Relaxed structures: P-4m2 CdZnTe2(100) [zincblende (110)] on P21/c ZnAs2(010)

5 cells of CdZnTe2(100) on 2 of ZnAs2(010), with [01-1] along [001]; the film is strained by +4.3% and −2.1% in the plane and −1.4% along its normal. The learned potential PET-MAD placed the film on the substrate, for up to three pairs of terminations. DFT then relaxed up to 6 Å on each side of the interface, with the rest of the substrate held and the rest of the film rigid, and the same atoms of each slab alone.

The interface (96 As, 25 Cd, 50 Te and 73 Zn atoms), relaxed in r2SCAN+rVV10:
244
Lattice="7.9776 0 0 3.9823 18.0873 0 0 0 60.48" pbc="T T F"
As 7.135 2.181 7.936
As 2.816 2.273 7.887
As 5.137 11.225 7.936
As 8.796 11.316 7.887
As 0.96 3.699 8.613
As 6.94 12.742 8.613
Zn 4.984 3.024 8.768
Zn 2.987 12.068 8.768
As 2.988 0.725 9.765
As 8.968 9.768 9.765
As 7.011 0.692 9.87
As 5.014 9.736 9.87
Zn 2.973 8.605 10.281
Zn 7.021 8.571 10.334
Zn 5.023 17.614 10.334
Zn 8.953 17.649 10.281
Zn 1.009 3.545 11.033
Zn 6.989 12.589 11.033
As 4.984 3.462 11.25
As 2.986 12.506 11.25
As 2.959 2.175 11.76
As 7.024 2.215 11.799
As 8.939 11.218 11.76
As 5.026 11.258 11.799
As 3.027 6.847 11.928
As 6.956 6.784 11.914
As 4.958 15.827 11.914
As 9.007 15.89 11.928
As 8.998 5.53 12.432
As 7 14.574 12.432
Zn 4.974 5.451 12.625
Zn 10.954 14.495 12.625
Zn 6.98 0.737 13.742
As 6.978 8.435 13.71
Zn 4.983 9.78 13.742
As 4.98 17.479 13.71
Zn 2.991 0.737 13.75
As 2.989 8.435 13.782
Zn 8.971 9.78 13.75
As 8.969 17.479 13.782
Zn 8.968 5.524 14.887
Zn 6.97 14.567 14.887
As 4.995 5.555 15.085
As 10.975 14.598 15.085
As 2.977 6.844 15.601
As 6.996 6.885 15.574
As 4.999 15.929 15.574
As 8.957 15.888 15.601
As 3.003 2.2 15.717
As 6.961 2.159 15.744
As 4.963 11.202 15.744
As 8.983 11.243 15.717
As 0.985 3.489 16.233
As 6.965 12.533 16.233
Zn 4.99 3.52 16.43
Zn 2.992 12.564 16.43
As 2.991 0.608 17.535
As 8.971 9.652 17.535
As 6.98 0.608 17.608
Zn 2.989 8.307 17.567
Zn 6.977 8.307 17.576
As 4.982 9.652 17.608
Zn 4.98 17.351 17.576
Zn 8.968 17.351 17.567
Zn 1.001 3.52 18.713
Zn 6.981 12.564 18.713
As 4.974 3.489 18.91
As 2.976 12.533 18.91
As 2.972 2.159 19.399
As 6.992 2.2 19.427
As 4.994 11.243 19.427
As 8.952 11.202 19.399
As 6.966 6.844 19.542
As 4.968 15.888 19.542
As 3.008 6.885 19.569
As 8.988 15.929 19.569
As 8.984 5.555 20.059
As 6.986 14.598 20.059
Zn 4.979 5.524 20.256
Zn 10.959 14.567 20.256
Zn 2.991 0.737 21.402
Zn 6.98 0.737 21.393
As 2.989 8.435 21.433
As 6.978 8.435 21.361
Zn 4.983 9.78 21.393
Zn 8.971 9.78 21.402
As 4.98 17.479 21.361
As 8.969 17.479 21.433
Zn 8.968 5.524 22.538
Zn 6.97 14.567 22.538
As 4.995 5.555 22.736
As 10.975 14.598 22.736
As 6.996 6.885 23.225
As 4.999 15.929 23.225
As 2.977 6.844 23.252
As 8.957 15.888 23.252
As 3.003 2.2 23.368
As 6.961 2.159 23.395
As 4.963 11.202 23.395
As 8.983 11.243 23.368
As 0.985 3.489 23.884
As 6.965 12.533 23.884
Zn 4.99 3.52 24.081
Zn 2.992 12.564 24.081
As 2.991 0.608 25.186
Zn 2.989 8.307 25.218
Zn 6.977 8.307 25.227
As 8.971 9.652 25.186
Zn 4.98 17.351 25.227
Zn 8.968 17.351 25.218
As 6.98 0.608 25.259
As 4.982 9.652 25.259
Zn 1.002 3.543 26.372
Zn 7 12.623 26.365
As 4.982 3.531 26.511
As 2.953 12.523 26.578
As 3.001 2.197 27.035
As 6.967 2.236 27.069
As 8.929 11.192 27.063
As 5.016 11.282 27.056
As 4.946 15.788 27.109
As 3.038 6.873 27.177
As 6.99 6.888 27.237
As 8.928 15.9 27.302
As 9.002 5.58 27.709
As 6.929 14.558 27.841
Zn 5.006 5.527 27.916
Zn 10.934 14.532 27.982
Zn 2.965 0.417 28.666
Zn 6.905 0.456 28.681
Zn 5.024 9.499 28.661
Zn 9.084 9.448 28.756
As 4.919 17.354 28.978
As 3.092 8.281 29.175
As 7.026 8.326 29.238
As 8.927 17.362 29.29
Zn 9.031 5.915 30.207
As 4.989 5.096 30.281
As 11.036 14.435 30.468
Zn 6.727 14.719 30.491
As 6.751 6.586 31.012
As 8.964 15.662 31.022
As 3.237 6.636 31.081
As 4.774 16.101 31.145
Te 6.423 12.506 32.62
Te 5.827 1.621 32.82
Te 9.026 8.981 32.902
Cd 3.689 13.125 32.904
Cd 9.449 17.011 33.292
Cd 8.412 6.334 33.409
Cd 6.447 9.784 33.411
Te 2.892 4.964 33.508
Cd 3.355 2.268 33.742
Te 3.826 15.716 33.944
Zn 7.565 13.204 35.012
Te 10.09 12.229 35.092
Zn 6.835 2.327 35.152
Te 4.591 8.667 35.171
Zn 10.039 9.612 35.23
Te 1.342 1.311 35.346
Te 6.848 5.009 35.271
Zn 4.407 6.005 35.342
Te 7.774 15.857 35.258
Zn 5.385 16.8 35.654
Te 6.401 12.412 37.328
Cd 3.643 13.127 37.329
Te 5.618 1.541 37.407
Cd 8.438 5.973 37.421
Te 8.804 8.776 37.429
Cd 6.079 9.603 37.423
Cd 9.282 16.812 37.439
Cd 2.909 2.385 37.471
Te 3.173 5.188 37.538
Te 3.958 15.925 37.667
Te 1.396 1.411 39.636
Zn 6.895 2.377 39.636
Te 6.979 5.029 39.636
Zn 4.501 5.995 39.636
Te 4.585 8.646 39.636
Zn 10.084 9.612 39.636
Te 10.168 12.264 39.636
Zn 7.689 13.23 39.636
Te 7.773 15.881 39.636
Zn 5.295 16.847 39.636
Te 5.618 1.557 41.82
Cd 2.91 2.369 41.82
Te 3.224 5.175 41.82
Cd 8.493 5.987 41.82
Te 8.807 8.792 41.82
Cd 6.099 9.604 41.82
Te 6.412 12.41 41.82
Cd 3.704 13.222 41.82
Te 4.018 16.027 41.82
Cd 9.287 16.839 41.82
Te 1.396 1.411 44.004
Zn 6.895 2.377 44.004
Te 6.979 5.029 44.004
Zn 4.501 5.995 44.004
Te 4.585 8.646 44.004
Zn 10.084 9.612 44.004
Te 10.168 12.264 44.004
Zn 7.689 13.23 44.004
Te 7.773 15.881 44.004
Zn 5.295 16.847 44.004
Te 5.618 1.557 46.188
Cd 2.91 2.369 46.189
Te 3.224 5.175 46.188
Cd 8.493 5.987 46.189
Te 8.807 8.792 46.188
Cd 6.099 9.604 46.189
Te 6.412 12.41 46.188
Cd 3.704 13.222 46.189
Te 4.018 16.027 46.188
Cd 9.287 16.839 46.189
Te 1.396 1.411 48.373
Zn 6.895 2.377 48.373
Te 6.979 5.029 48.373
Zn 4.501 5.995 48.373
Te 4.585 8.646 48.373
Zn 10.084 9.612 48.373
Te 10.168 12.264 48.373
Zn 7.689 13.23 48.373
Te 7.773 15.881 48.373
Zn 5.295 16.847 48.373
Te 5.562 1.52 50.497
Te 3.168 5.138 50.497
Te 8.751 8.755 50.497
Te 6.356 12.373 50.497
Te 3.961 15.99 50.497
Cd 2.842 2.328 50.662
Cd 8.425 5.946 50.662
Cd 6.03 9.563 50.662
Cd 3.636 13.181 50.662
Cd 9.219 16.798 50.662
Zn 7.249 2.607 52.142
Zn 4.854 6.224 52.142
Zn 2.46 9.842 52.142
Zn 8.043 13.459 52.142
Zn 5.648 17.077 52.142
Te 1.444 1.444 52.944
Te 7.027 5.061 52.944
Te 4.632 8.678 52.944
Te 10.215 12.296 52.944
Te 7.821 15.913 52.944

The strained slab of P-4m2 CdZnTe2(100) [zincblende (110)] alone (25 Cd, 50 Te and 25 Zn atoms), relaxed in r2SCAN+rVV10:
100
Lattice="7.9776 0 0 3.9823 18.0873 0 0 0 33.6" pbc="T T F"
Te 5.969 1.788 6.813
Te 3.576 5.405 6.813
Te 9.159 9.023 6.811
Te 6.766 12.642 6.813
Te 4.369 16.258 6.811
Cd 3.515 2.762 7.561
Cd 9.099 6.38 7.562
Cd 6.704 9.998 7.562
Cd 4.311 13.614 7.562
Cd 9.892 17.233 7.561
Te 1.595 1.558 9.135
Zn 7.083 2.52 9.058
Te 7.176 5.176 9.135
Zn 4.688 6.138 9.058
Te 4.783 8.793 9.135
Zn 2.295 9.754 9.057
Te 10.366 12.409 9.135
Zn 7.878 13.372 9.058
Te 7.97 16.028 9.134
Zn 5.481 16.99 9.057
Te 5.816 1.708 11.284
Cd 3.106 2.519 11.338
Te 3.421 5.325 11.285
Cd 8.689 6.137 11.338
Te 9.004 8.944 11.284
Cd 6.294 9.755 11.338
Te 6.609 12.56 11.285
Cd 3.899 13.372 11.338
Te 4.214 16.179 11.285
Cd 9.482 16.989 11.338
Te 1.566 1.558 13.482
Zn 7.066 2.524 13.482
Te 7.149 5.175 13.482
Zn 4.671 6.141 13.482
Te 4.755 8.793 13.482
Zn 2.276 9.759 13.482
Te 10.338 12.41 13.482
Zn 7.859 13.376 13.482
Te 7.943 16.027 13.482
Zn 5.465 16.994 13.482
Te 5.788 1.704 15.666
Cd 3.08 2.516 15.666
Te 3.394 5.321 15.666
Cd 8.664 6.133 15.666
Te 8.977 8.939 15.666
Cd 6.269 9.751 15.666
Te 6.582 12.556 15.666
Cd 3.874 13.368 15.666
Te 4.188 16.174 15.666
Cd 9.457 16.986 15.666
Te 1.566 1.558 17.85
Zn 7.066 2.524 17.85
Te 7.149 5.175 17.85
Zn 4.671 6.141 17.85
Te 4.755 8.793 17.85
Zn 2.276 9.759 17.85
Te 10.338 12.41 17.85
Zn 7.859 13.376 17.85
Te 7.943 16.027 17.85
Zn 5.465 16.994 17.85
Te 5.788 1.704 20.034
Cd 3.08 2.516 20.035
Te 3.394 5.321 20.034
Cd 8.664 6.133 20.035
Te 8.977 8.939 20.034
Cd 6.269 9.751 20.035
Te 6.582 12.556 20.034
Cd 3.874 13.368 20.035
Te 4.188 16.174 20.034
Cd 9.457 16.986 20.035
Te 1.566 1.558 22.218
Zn 7.066 2.524 22.218
Te 7.149 5.175 22.218
Zn 4.671 6.141 22.218
Te 4.755 8.793 22.218
Zn 2.276 9.759 22.218
Te 10.338 12.41 22.218
Zn 7.859 13.376 22.218
Te 7.943 16.027 22.218
Zn 5.465 16.994 22.218
Te 5.732 1.667 24.343
Te 3.338 5.284 24.343
Te 8.921 8.902 24.343
Te 6.526 12.519 24.343
Te 4.132 16.137 24.343
Cd 3.012 2.475 24.508
Cd 8.595 6.092 24.508
Cd 6.2 9.71 24.508
Cd 3.806 13.327 24.508
Cd 9.389 16.945 24.508
Zn 7.419 2.753 25.988
Zn 5.025 6.371 25.988
Zn 2.63 9.988 25.988
Zn 8.213 13.606 25.988
Zn 5.819 17.223 25.988
Te 1.614 1.59 26.79
Te 7.197 5.207 26.79
Te 4.803 8.825 26.79
Te 10.385 12.442 26.79
Te 7.991 16.06 26.79

The interface (96 As, 25 Cd, 50 Te and 73 Zn atoms), relaxed in r2SCAN+rVV10:
244
Lattice="7.9776 0 0 3.9823 18.0873 0 0 0 57.6" pbc="T T F"
As 7.135 2.181 6.55
As 2.816 2.273 6.5
As 5.137 11.225 6.55
As 8.796 11.316 6.5
As 0.96 3.699 7.226
As 6.94 12.742 7.226
Zn 4.984 3.024 7.381
Zn 2.987 12.068 7.381
As 2.988 0.725 8.378
As 8.968 9.768 8.378
As 7.011 0.692 8.483
As 5.014 9.736 8.483
Zn 2.973 8.605 8.894
Zn 7.021 8.571 8.947
Zn 5.023 17.614 8.947
Zn 8.953 17.649 8.894
Zn 1.009 3.545 9.647
Zn 6.989 12.589 9.647
As 4.984 3.462 9.863
As 2.986 12.506 9.863
As 2.959 2.175 10.373
As 7.024 2.215 10.413
As 8.939 11.218 10.373
As 5.026 11.258 10.413
As 3.027 6.847 10.542
As 6.956 6.784 10.527
As 4.958 15.827 10.527
As 9.007 15.89 10.542
As 8.998 5.53 11.045
As 7 14.574 11.045
Zn 4.974 5.451 11.239
Zn 10.954 14.495 11.239
As 6.978 8.435 12.323
As 4.98 17.479 12.323
Zn 2.991 0.737 12.364
Zn 6.98 0.737 12.355
As 2.989 8.435 12.396
Zn 4.983 9.78 12.355
Zn 8.971 9.78 12.364
As 8.969 17.479 12.396
Zn 8.968 5.524 13.501
Zn 6.97 14.567 13.501
As 4.995 5.555 13.698
As 10.975 14.598 13.698
As 2.977 6.844 14.214
As 6.996 6.885 14.187
As 4.999 15.929 14.187
As 8.957 15.888 14.214
As 3.003 2.2 14.33
As 8.983 11.243 14.33
As 6.961 2.159 14.357
As 4.963 11.202 14.357
As 0.985 3.489 14.846
As 6.965 12.533 14.846
Zn 4.99 3.52 15.044
Zn 2.992 12.564 15.044
As 2.991 0.608 16.149
As 8.971 9.652 16.149
As 6.98 0.608 16.221
Zn 2.989 8.307 16.18
Zn 6.977 8.307 16.189
As 4.982 9.652 16.221
Zn 4.98 17.351 16.189
Zn 8.968 17.351 16.18
Zn 1.001 3.52 17.326
Zn 6.981 12.564 17.326
As 4.974 3.489 17.523
As 2.976 12.533 17.523
As 2.972 2.159 18.013
As 6.992 2.2 18.04
As 4.994 11.243 18.04
As 8.952 11.202 18.013
As 6.966 6.844 18.155
As 3.008 6.885 18.183
As 4.968 15.888 18.155
As 8.988 15.929 18.183
As 8.984 5.555 18.672
As 6.986 14.598 18.672
Zn 4.979 5.524 18.869
Zn 10.959 14.567 18.869
Zn 2.991 0.737 20.015
Zn 6.98 0.737 20.006
As 2.989 8.435 20.047
As 6.978 8.435 19.974
Zn 4.983 9.78 20.006
Zn 8.971 9.78 20.015
As 4.98 17.479 19.974
As 8.969 17.479 20.047
Zn 8.968 5.524 21.152
Zn 6.97 14.567 21.152
As 4.995 5.555 21.349
As 10.975 14.598 21.349
As 6.996 6.885 21.838
As 4.999 15.929 21.838
As 2.977 6.844 21.866
As 8.957 15.888 21.866
As 3.003 2.2 21.981
As 6.961 2.159 22.008
As 4.963 11.202 22.008
As 8.983 11.243 21.981
As 0.985 3.489 22.498
As 6.965 12.533 22.498
Zn 4.99 3.52 22.695
Zn 2.992 12.564 22.695
As 2.991 0.608 23.8
Zn 2.989 8.307 23.832
Zn 6.977 8.307 23.84
As 8.971 9.652 23.8
Zn 4.98 17.351 23.84
Zn 8.968 17.351 23.832
As 6.98 0.608 23.872
As 4.982 9.652 23.872
Zn 1.026 3.596 24.975
Zn 6.986 12.59 24.971
As 2.991 12.591 25.124
As 4.948 3.49 25.217
As 8.985 11.259 25.634
As 2.942 2.147 25.674
As 7.031 2.252 25.659
As 6.931 6.701 25.686
As 4.972 11.294 25.672
As 9.053 15.906 25.759
As 2.945 6.876 25.945
As 5.007 15.941 25.878
As 7.034 14.627 26.285
As 8.927 5.521 26.466
Zn 11.005 14.568 26.561
Zn 4.935 5.489 26.676
Zn 7.108 0.474 27.264
Zn 4.879 9.515 27.273
Zn 8.924 9.505 27.275
Zn 3.121 0.406 27.365
As 6.899 8.325 27.499
As 9.129 17.375 27.702
As 2.916 8.372 27.913
As 5.072 17.349 27.913
Zn 7.106 14.921 28.758
As 10.912 14.195 28.94
Zn 8.697 5.717 29.114
As 5.028 5.517 29.188
As 4.859 15.511 29.608
As 9.187 15.82 29.64
As 2.925 6.745 29.707
As 6.792 7.197 29.682
Te 8.079 3.642 31.198
Te 3.185 10.727 31.316
Te 2.656 0.097 31.414
Zn 5.663 4.656 31.67
Zn 3.253 8.147 31.784
Zn 6.102 15.664 31.904
Te 8.405 14.138 31.954
Zn 0.394 1.155 32.062
Zn 9.01 11.661 32.341
Te 5.596 7.16 32.399
Cd 1.496 4.434 33.606
Cd 4.575 11.655 33.601
Te 4.239 3.633 33.712
Te 6.697 0.065 33.772
Cd 3.959 0.855 33.776
Cd 10.172 15.335 33.764
Te 1.894 7.222 33.885
Te 4.861 14.488 33.888
Te 7.288 10.839 34.069
Cd 7.308 8.088 34.354
Te 8.037 3.523 35.917
Zn 7.928 0.861 36.021
Zn 5.501 4.392 35.961
Zn 3.129 8.108 36.046
Te 3.218 10.77 35.967
Zn 6.262 15.329 36.02
Te 6.429 17.983 35.979
Zn 8.725 11.784 36.096
Te 8.759 14.422 36.058
Te 5.538 7.031 36.233
Te 6.639 0.027 38.216
Cd 3.931 0.839 38.216
Te 4.244 3.644 38.216
Cd 1.536 4.457 38.216
Te 1.85 7.262 38.216
Cd 7.119 8.074 38.216
Te 7.433 10.879 38.216
Cd 4.725 11.691 38.216
Te 5.038 14.497 38.216
Cd 10.308 15.309 38.216
Zn 7.916 0.847 40.4
Te 8 3.498 40.4
Zn 5.521 4.465 40.4
Te 5.605 7.116 40.4
Zn 3.127 8.082 40.4
Te 3.211 10.733 40.4
Zn 8.71 11.699 40.4
Te 8.794 14.351 40.4
Zn 6.315 15.317 40.4
Te 6.399 17.968 40.4
Te 6.639 0.027 42.584
Cd 3.931 0.839 42.585
Te 4.244 3.644 42.584
Cd 1.536 4.457 42.585
Te 1.85 7.262 42.584
Cd 7.119 8.074 42.585
Te 7.433 10.879 42.584
Cd 4.725 11.691 42.585
Te 5.038 14.497 42.584
Cd 10.308 15.309 42.585
Zn 7.916 0.847 44.769
Te 8 3.498 44.769
Zn 5.521 4.465 44.769
Te 5.605 7.116 44.769
Zn 3.127 8.082 44.769
Te 3.211 10.733 44.769
Zn 8.71 11.699 44.769
Te 8.794 14.351 44.769
Zn 6.315 15.317 44.769
Te 6.399 17.968 44.769
Te 6.639 0.027 46.953
Cd 3.931 0.839 46.953
Te 4.244 3.644 46.953
Cd 1.536 4.457 46.953
Te 1.85 7.262 46.953
Cd 7.119 8.074 46.953
Te 7.433 10.879 46.953
Cd 4.725 11.691 46.953
Te 5.038 14.497 46.953
Cd 10.308 15.309 46.953
Te 7.983 3.493 49.132
Te 5.589 7.11 49.132
Te 3.194 10.727 49.132
Te 8.777 14.345 49.132
Te 6.383 17.962 49.132
Zn 7.884 0.834 49.187
Zn 5.489 4.451 49.187
Zn 3.095 8.069 49.187
Zn 8.678 11.686 49.187
Zn 6.283 15.304 49.187
Cd 4.317 1.091 50.701
Cd 1.922 4.709 50.701
Cd 7.505 8.326 50.701
Cd 5.111 11.944 50.701
Cd 10.694 15.561 50.701
Te 6.773 0.118 51.44
Te 4.379 3.735 51.44
Te 1.984 7.353 51.44
Te 7.567 10.97 51.44
Te 5.173 14.588 51.44

The strained slab of P-4m2 CdZnTe2(100) [zincblende (110)] alone (25 Cd, 50 Te and 25 Zn atoms), relaxed in r2SCAN+rVV10:
100
Lattice="7.9776 0 0 3.9823 18.0873 0 0 0 33.6" pbc="T T F"
Te 2.663 0.023 6.809
Te 8.248 3.64 6.809
Te 5.85 7.258 6.81
Te 3.458 10.877 6.81
Te 9.043 14.493 6.81
Zn 0.493 1.187 7.621
Zn 6.077 4.805 7.621
Zn 3.68 8.423 7.621
Zn 9.264 12.039 7.62
Zn 6.873 15.659 7.621
Cd 4.073 0.929 9.072
Cd 1.679 4.547 9.073
Cd 7.259 8.168 9.071
Cd 4.869 11.781 9.074
Cd 10.451 15.398 9.075
Te 6.783 0.115 9.273
Te 4.389 3.733 9.273
Te 1.993 7.351 9.274
Te 7.579 10.967 9.275
Te 5.184 14.585 9.273
Te 2.606 0.003 11.352
Zn 8.1 0.966 11.427
Te 8.189 3.62 11.352
Zn 5.706 4.583 11.427
Te 5.794 7.238 11.351
Zn 3.311 8.2 11.427
Te 3.4 10.855 11.352
Zn 8.895 11.818 11.429
Te 8.981 14.472 11.354
Zn 6.498 15.436 11.427
Te 6.792 0.134 13.567
Cd 4.084 0.946 13.568
Te 4.398 3.751 13.567
Cd 1.69 4.564 13.568
Te 2.003 7.369 13.567
Cd 7.273 8.181 13.568
Te 7.586 10.986 13.567
Cd 4.878 11.799 13.568
Te 5.192 14.604 13.567
Cd 10.461 15.416 13.568
Zn 8.069 0.954 15.752
Te 8.153 3.605 15.752
Zn 5.675 4.572 15.752
Te 5.759 7.223 15.752
Zn 3.28 8.189 15.752
Te 3.364 10.84 15.752
Zn 8.863 11.806 15.752
Te 8.947 14.458 15.752
Zn 6.469 15.424 15.752
Te 6.553 18.075 15.752
Te 6.792 0.134 17.936
Cd 4.084 0.946 17.936
Te 4.398 3.751 17.936
Cd 1.69 4.564 17.936
Te 2.003 7.369 17.936
Cd 7.273 8.181 17.936
Te 7.586 10.986 17.936
Cd 4.878 11.799 17.936
Te 5.192 14.604 17.936
Cd 10.461 15.416 17.936
Zn 8.069 0.954 20.12
Te 8.153 3.605 20.12
Zn 5.675 4.572 20.12
Te 5.759 7.223 20.12
Zn 3.28 8.189 20.12
Te 3.364 10.84 20.12
Zn 8.863 11.806 20.12
Te 8.947 14.458 20.12
Zn 6.469 15.424 20.12
Te 6.553 18.075 20.12
Te 6.792 0.134 22.304
Cd 4.084 0.946 22.305
Te 4.398 3.751 22.304
Cd 1.69 4.564 22.305
Te 2.003 7.369 22.304
Cd 7.273 8.181 22.305
Te 7.586 10.986 22.304
Cd 4.878 11.799 22.305
Te 5.192 14.604 22.304
Cd 10.461 15.416 22.305
Zn 8.037 0.941 24.538
Te 8.137 3.599 24.484
Zn 5.643 4.558 24.538
Te 5.742 7.217 24.484
Zn 3.248 8.176 24.538
Te 3.348 10.835 24.484
Zn 8.831 11.793 24.538
Te 8.931 14.452 24.484
Zn 6.437 15.411 24.538
Te 6.536 18.069 24.484
Cd 4.471 1.198 26.052
Cd 2.076 4.816 26.052
Cd 7.659 8.433 26.052
Cd 5.264 12.051 26.052
Cd 10.848 15.668 26.052
Te 6.927 0.225 26.791
Te 4.532 3.842 26.791
Te 2.138 7.46 26.791
Te 7.721 11.077 26.791
Te 5.326 14.695 26.791
